Relaxed structures from a DFT study of CH3CH2CH2CH2 adsorbed on Al/Sc-terminated Al3Sc(111)

They can include metastable forms and reference structures, such as a clean host or a free molecule. Learned potentials proposed many of the starting structures, and made any amorphous part.

A slab (Al48C4H9Sc16), relaxed in rev-vdW-DF2 with the first 32 atoms held:
77
Lattice="11.5808 0 0 -5.7904 10.0292 0 0 0 25" pbc="T T F"
Sc 0 0 6
Al 2.895 0 6
Sc 5.79 0 6
Al 8.686 0 6
Al -1.448 2.507 6
Al 1.448 2.507 6
Al 4.343 2.507 6
Al 7.238 2.507 6
Sc -2.895 5.015 6
Al 0 5.015 6
Sc 2.895 5.015 6
Al 5.79 5.015 6
Al -4.343 7.522 6
Al -1.448 7.522 6
Al 1.448 7.522 6
Al 4.343 7.522 6
Al 1.448 0.836 8.364
Al 4.343 0.836 8.364
Al 7.238 0.836 8.364
Al 10.133 0.836 8.364
Sc 0 3.343 8.364
Al 2.895 3.343 8.364
Sc 5.79 3.343 8.364
Al 8.686 3.343 8.364
Al -1.448 5.85 8.364
Al 1.448 5.85 8.364
Al 4.343 5.85 8.364
Al 7.238 5.85 8.364
Sc -2.895 8.358 8.364
Al 0 8.358 8.364
Sc 2.895 8.358 8.364
Al 5.79 8.358 8.364
Al -0.014 1.697 10.747
Al 5.803 1.688 10.733
Sc 8.673 1.669 10.724
Sc -0.003 6.694 10.713
Sc 5.802 6.707 10.691
Sc 2.903 1.689 10.755
Al -1.415 4.159 10.765
Al 1.432 4.183 10.778
Al 4.374 4.169 10.828
Al 7.219 4.175 10.759
Al -2.889 6.732 10.764
Al 2.902 6.684 10.806
Al -4.311 9.19 10.764
Al -1.471 9.191 10.759
Al 1.481 9.166 10.763
Al 4.304 9.176 10.767
Sc 5.792 0 13.037
Sc -2.88 5.021 13.047
Sc 5.774 10.016 13.048
Al 1.297 2.478 13.096
Al 5.871 5.049 13.124
Al 7.199 2.517 13.227
Al -0.032 4.989 13.188
Al 4.336 7.542 13.196
Al 1.463 7.551 13.225
Al -2.892 10.008 13.237
Al 2.884 9.996 13.25
Al 4.376 2.514 13.304
Al 10.112 2.513 13.254
Sc 2.926 4.95 13.26
Al -4.314 7.549 13.256
Al -1.45 7.532 13.263
C 3.694 3.332 15.164
H 2.008 4.733 15.27
H 3.639 5.522 15.284
H 3.089 2.481 15.525
H 4.697 3.25 15.621
C 3.061 4.628 15.655
C 2.963 4.801 17.173
H 1.287 6.196 17.156
H 2.88 6.981 17.166
H 2.393 3.952 17.585
H 3.979 4.732 17.598
C 2.309 6.126 17.56
H 2.248 6.235 18.652

A slab (Al48C4H9Sc16), relaxed in rev-vdW-DF2 with the first 32 atoms held:
77
Lattice="11.5808 0 0 -5.7904 10.0292 0 0 0 25" pbc="T T F"
Sc 0 0 6
Al 2.895 0 6
Sc 5.79 0 6
Al 8.686 0 6
Al -1.448 2.507 6
Al 1.448 2.507 6
Al 4.343 2.507 6
Al 7.238 2.507 6
Sc -2.895 5.015 6
Al 0 5.015 6
Sc 2.895 5.015 6
Al 5.79 5.015 6
Al -4.343 7.522 6
Al -1.448 7.522 6
Al 1.448 7.522 6
Al 4.343 7.522 6
Al 1.448 0.836 8.364
Al 4.343 0.836 8.364
Al 7.238 0.836 8.364
Al 10.133 0.836 8.364
Sc 0 3.343 8.364
Al 2.895 3.343 8.364
Sc 5.79 3.343 8.364
Al 8.686 3.343 8.364
Al -1.448 5.85 8.364
Al 1.448 5.85 8.364
Al 4.343 5.85 8.364
Al 7.238 5.85 8.364
Sc -2.895 8.358 8.364
Al 0 8.358 8.364
Sc 2.895 8.358 8.364
Al 5.79 8.358 8.364
Sc 2.891 1.677 10.721
Sc 8.67 1.692 10.693
Al -2.883 6.7 10.738
Sc 0.007 6.684 10.732
Al 2.877 6.704 10.742
Al -0.012 1.679 10.788
Al 5.777 1.716 10.768
Al 1.409 4.149 10.768
Al -1.421 4.162 10.761
Al 4.354 4.178 10.76
Al 7.197 4.169 10.768
Sc 5.781 6.706 10.768
Al -4.33 9.2 10.753
Al -1.495 9.168 10.78
Al 1.447 9.193 10.75
Al 4.288 9.174 10.813
Sc -2.883 4.996 13.048
Sc 2.884 5.006 13.045
Sc 5.77 0 13.053
Al 8.596 0.044 13.121
Al -4.184 7.525 13.079
Sc 5.763 9.961 13.128
Al -1.435 2.499 13.227
Al 4.347 2.521 13.25
Al -0.006 4.964 13.242
Al 5.763 4.977 13.223
Al 1.5 7.544 13.225
Al 1.423 2.497 13.264
Al 7.204 2.525 13.257
Al -1.419 7.509 13.274
Al -2.909 10.004 13.253
Al 4.323 7.492 13.355
C 4.935 8.499 15.13
H 5.401 9.519 15.215
H 3.922 8.668 15.537
H 6.698 7.33 15.664
C 5.712 7.589 16.094
H 5.17 6.632 16.204
H -5.07 9.144 17.365
C 5.935 8.208 17.482
H 4.02 9.237 17.753
H 6.573 7.525 18.067
C 4.646 8.485 18.254
H 4.045 7.567 18.358
H 4.863 8.859 19.264

A slab (Al48C4H9Sc16), relaxed in rev-vdW-DF2 with the first 32 atoms held:
77
Lattice="11.5808 0 0 -5.7904 10.0292 0 0 0 25" pbc="T T F"
Sc 0 0 6
Al 2.895 0 6
Sc 5.79 0 6
Al 8.686 0 6
Al -1.448 2.507 6
Al 1.448 2.507 6
Al 4.343 2.507 6
Al 7.238 2.507 6
Sc -2.895 5.015 6
Al 0 5.015 6
Sc 2.895 5.015 6
Al 5.79 5.015 6
Al -4.343 7.522 6
Al -1.448 7.522 6
Al 1.448 7.522 6
Al 4.343 7.522 6
Al 1.448 0.836 8.364
Al 4.343 0.836 8.364
Al 7.238 0.836 8.364
Al 10.133 0.836 8.364
Sc 0 3.343 8.364
Al 2.895 3.343 8.364
Sc 5.79 3.343 8.364
Al 8.686 3.343 8.364
Al -1.448 5.85 8.364
Al 1.448 5.85 8.364
Al 4.343 5.85 8.364
Al 7.238 5.85 8.364
Sc -2.895 8.358 8.364
Al 0 8.358 8.364
Sc 2.895 8.358 8.364
Al 5.79 8.358 8.364
Sc 2.887 1.67 10.713
Al 7.209 4.179 10.747
Sc -0.012 6.665 10.691
Sc 5.786 6.698 10.724
Al 4.335 9.175 10.733
Al -0.01 1.693 10.759
Al 5.779 1.683 10.777
Sc 8.675 1.657 10.755
Al -1.428 4.153 10.764
Al 1.411 4.15 10.764
Al 4.377 4.16 10.765
Al -2.9 6.729 10.767
Al 2.889 6.704 10.758
Al -4.302 9.178 10.763
Al -1.442 9.189 10.806
Al 1.472 9.171 10.828
Sc -2.892 5.036 13.048
Sc 2.897 4.998 13.047
Sc -5.79 10.028 13.037
Al 7.188 2.653 13.096
Al 1.459 7.435 13.124
Al -1.428 2.515 13.237
Al 4.349 2.548 13.189
Al -4.32 7.549 13.249
Al -1.469 7.518 13.195
Al 4.315 7.551 13.227
Al -2.912 10.001 13.225
Sc 5.862 0.005 13.26
Al 1.437 2.504 13.263
Al -0.009 4.977 13.257
Al 5.775 5.03 13.254
Al 2.906 9.998 13.304
C 7.646 0.151 15.164
H 5.589 0.906 15.274
H -0.065 9.128 15.28
H 8.078 1.102 15.524
H 2.432 9.355 15.62
C 6.208 0.046 15.655
C 6.011 0.035 17.173
H 3.96 0.777 17.162
H -1.702 9.035 17.162
H 6.457 0.953 17.59
H 0.793 9.219 17.592
C -1.253 9.958 17.561
H -1.377 9.949 18.652

A slab (Al48C4H9Sc16), relaxed in rev-vdW-DF2 with the first 32 atoms held:
77
Lattice="11.5808 0 0 -5.7904 10.0292 0 0 0 25" pbc="T T F"
Sc 0 0 6
Al 2.895 0 6
Sc 5.79 0 6
Al 8.686 0 6
Al -1.448 2.507 6
Al 1.448 2.507 6
Al 4.343 2.507 6
Al 7.238 2.507 6
Sc -2.895 5.015 6
Al 0 5.015 6
Sc 2.895 5.015 6
Al 5.79 5.015 6
Al -4.343 7.522 6
Al -1.448 7.522 6
Al 1.448 7.522 6
Al 4.343 7.522 6
Al 1.448 0.836 8.364
Al 4.343 0.836 8.364
Al 7.238 0.836 8.364
Al 10.133 0.836 8.364
Sc 0 3.343 8.364
Al 2.895 3.343 8.364
Sc 5.79 3.343 8.364
Al 8.686 3.343 8.364
Al -1.448 5.85 8.364
Al 1.448 5.85 8.364
Al 4.343 5.85 8.364
Al 7.238 5.85 8.364
Sc -2.895 8.358 8.364
Al 0 8.358 8.364
Sc 2.895 8.358 8.364
Al 5.79 8.358 8.364
Sc 8.685 1.67 10.717
Al 4.354 4.188 10.737
Sc 0.007 6.665 10.692
Sc 5.792 6.702 10.731
Al -4.347 9.18 10.735
Al 0.003 1.695 10.767
Sc 2.902 1.653 10.766
Al 5.798 1.687 10.757
Al -1.421 4.15 10.761
Al 1.416 4.151 10.774
Al 7.19 4.156 10.776
Al -2.893 6.696 10.752
Al 2.89 6.727 10.77
Al -1.493 9.161 10.814
Al 1.445 9.183 10.786
Al 4.294 9.18 10.769
Sc 8.678 4.998 13.045
Sc 5.781 10.028 13.047
Sc 5.718 0.013 13.128
Al 4.409 2.655 13.082
Sc 2.885 5.04 13.052
Al -1.436 7.428 13.147
Al -1.438 2.516 13.243
Al -0.01 4.968 13.241
Al -4.298 7.568 13.213
Al 1.439 7.553 13.243
Al 1.424 2.505 13.253
Al 7.22 2.516 13.253
Al 5.791 5.038 13.264
Al 4.308 7.543 13.26
Al -2.925 10.018 13.344
Al 2.868 10.009 13.254
C 4.035 0.193 15.112
H 5.154 0.267 15.199
H 3.702 1.197 15.437
H -1.961 8.17 15.807
C -2.191 9.19 16.166
H -3.29 9.231 16.281
H -0.433 9.311 17.417
C -1.529 9.393 17.536
H 4.282 1.552 17.632
C 3.909 0.69 18.206
H -1.83 8.559 18.192
H 2.818 0.803 18.306
H 4.346 0.754 19.213

A slab (Al48C4H9Sc16), relaxed in rev-vdW-DF2 with the first 32 atoms held:
77
Lattice="11.5808 0 0 -5.7904 10.0292 0 0 0 25" pbc="T T F"
Sc 0 0 6
Al 2.895 0 6
Sc 5.79 0 6
Al 8.686 0 6
Al -1.448 2.507 6
Al 1.448 2.507 6
Al 4.343 2.507 6
Al 7.238 2.507 6
Sc -2.895 5.015 6
Al 0 5.015 6
Sc 2.895 5.015 6
Al 5.79 5.015 6
Al -4.343 7.522 6
Al -1.448 7.522 6
Al 1.448 7.522 6
Al 4.343 7.522 6
Al 1.448 0.836 8.364
Al 4.343 0.836 8.364
Al 7.238 0.836 8.364
Al 10.133 0.836 8.364
Sc 0 3.343 8.364
Al 2.895 3.343 8.364
Sc 5.79 3.343 8.364
Al 8.686 3.343 8.364
Al -1.448 5.85 8.364
Al 1.448 5.85 8.364
Al 4.343 5.85 8.364
Al 7.238 5.85 8.364
Sc -2.895 8.358 8.364
Al 0 8.358 8.364
Sc 2.895 8.358 8.364
Al 5.79 8.358 8.364
Al -0.014 1.697 10.747
Al 5.803 1.688 10.732
Sc 8.673 1.669 10.723
Sc -0.003 6.694 10.713
Sc 5.802 6.707 10.691
Sc 2.902 1.689 10.754
Al -1.414 4.159 10.765
Al 1.431 4.183 10.779
Al 4.373 4.169 10.827
Al 7.219 4.175 10.758
Al -2.889 6.732 10.764
Al 2.902 6.683 10.808
Al -4.311 9.19 10.764
Al -1.471 9.191 10.759
Al 1.481 9.166 10.763
Al 4.304 9.176 10.767
Sc 5.792 0.001 13.036
Sc -2.878 5.022 13.047
Sc 5.774 10.017 13.048
Al 1.297 2.479 13.099
Al 5.874 5.048 13.121
Al 7.201 2.517 13.226
Al -0.029 4.99 13.193
Al 4.336 7.543 13.195
Al 1.462 7.55 13.228
Al -2.892 10.011 13.237
Al 2.884 9.996 13.247
Al 4.377 2.515 13.295
Al 10.112 2.513 13.253
Sc 2.927 4.949 13.262
Al -4.315 7.549 13.258
Al -1.45 7.533 13.261
C 3.703 3.337 15.155
H 2.029 4.734 15.32
H 3.656 5.532 15.257
H 3.09 2.494 15.521
H 4.714 3.233 15.587
C 3.095 4.64 15.662
C 3.082 4.838 17.184
H 5.021 5.821 17.321
H 2.489 5.741 17.407
H 2.55 3.987 17.643
H 5.083 4.073 17.636
C 4.48 4.98 17.782
H 4.424 5.169 18.863
